Relaxed point defects in Sc8C4N (R-3m)

Each is one defect in a periodic cell, named by the atoms that it adds and removes. Nearby atoms may have rearranged, and its site needn't be the most stable one. Unless it was free, the lattice is the bulk crystal's, which may come from another functional.

One interstitial N atom (C20N6Sc40, net moment 6.3 μB), relaxed in r2SCAN with the lattice free:
66
Lattice="-6.6165 3.8183 -5.3782 0.0026 -11.4744 -0.0169 -9.9477 1.9226 5.4159" pbc="T T T"
Sc -6.6 -0.009 -4.219
Sc -6.693 -5.744 -4.053
Sc -8.204 -2.903 -4.146
Sc -8.326 2.918 -4.052
N -8.265 -6.708 -2.7
N -6.618 -3.807 -2.703
N -9.914 1.866 -2.68
Sc -1.711 -10.486 -1.279
Sc -9.837 -7.671 -1.346
Sc -6.688 -7.6 -1.28
Sc -8.206 -4.859 -1.331
Sc -4.99 -4.758 -1.261
Sc -1.58 -4.735 -1.269
Sc -6.63 -2.018 -1.265
Sc -11.518 1.006 -1.253
Sc -3.325 -7.737 -1.248
Sc -11.675 -4.753 -1.249
Sc -13.254 -1.991 -1.233
Sc -9.932 -1.932 -1.164
Sc -3.286 -1.917 -1.162
Sc -8.328 0.962 -1.236
Sc -4.892 0.994 -1.23
Sc -13.209 3.815 -1.178
C -4.956 -8.617 -0.011
C -1.647 -8.614 -0.014
C -13.239 -5.746 0.008
C -9.953 -5.731 -0.005
C -6.612 -5.742 -0.003
C -3.297 -5.745 -0.032
C -14.896 -2.876 0.019
C -11.597 -2.878 0.017
C -8.279 -2.878 -0.005
C -4.958 -2.88 -0.002
C -1.636 -2.881 0
C -13.24 -0.009 0.017
C -9.927 -0.017 0.009
C -6.618 -0.014 0.027
C -3.304 -0.017 -0.002
C -14.882 2.859 0.016
C -11.584 2.858 0.014
C -8.269 2.855 0.01
C -16.527 5.712 0.038
Sc -6.588 -9.497 1.226
Sc -5.024 -6.754 1.225
Sc -11.617 -6.745 1.237
Sc -13.271 -3.834 1.212
Sc -9.919 -3.782 1.239
Sc -6.63 -3.842 1.158
Sc -9.926 1.926 1.162
Sc -3.225 -9.634 1.258
Sc -8.202 -6.748 1.258
Sc -3.286 -3.741 1.26
Sc -14.961 -1.024 1.286
Sc -11.53 -1.001 1.272
Sc -8.335 -1.025 1.265
Sc -4.926 -1.001 1.257
Sc -13.226 1.973 1.266
Sc -14.805 4.734 1.282
N -6.626 -7.635 2.683
N -9.932 -1.918 2.706
N -13.237 3.799 2.728
Sc -8.333 -2.836 4.139
Sc -8.244 -8.566 4.157
Sc -9.937 -5.762 4.25
Sc -9.944 -0.055 4.172
C -9.936 -3.82 5.402
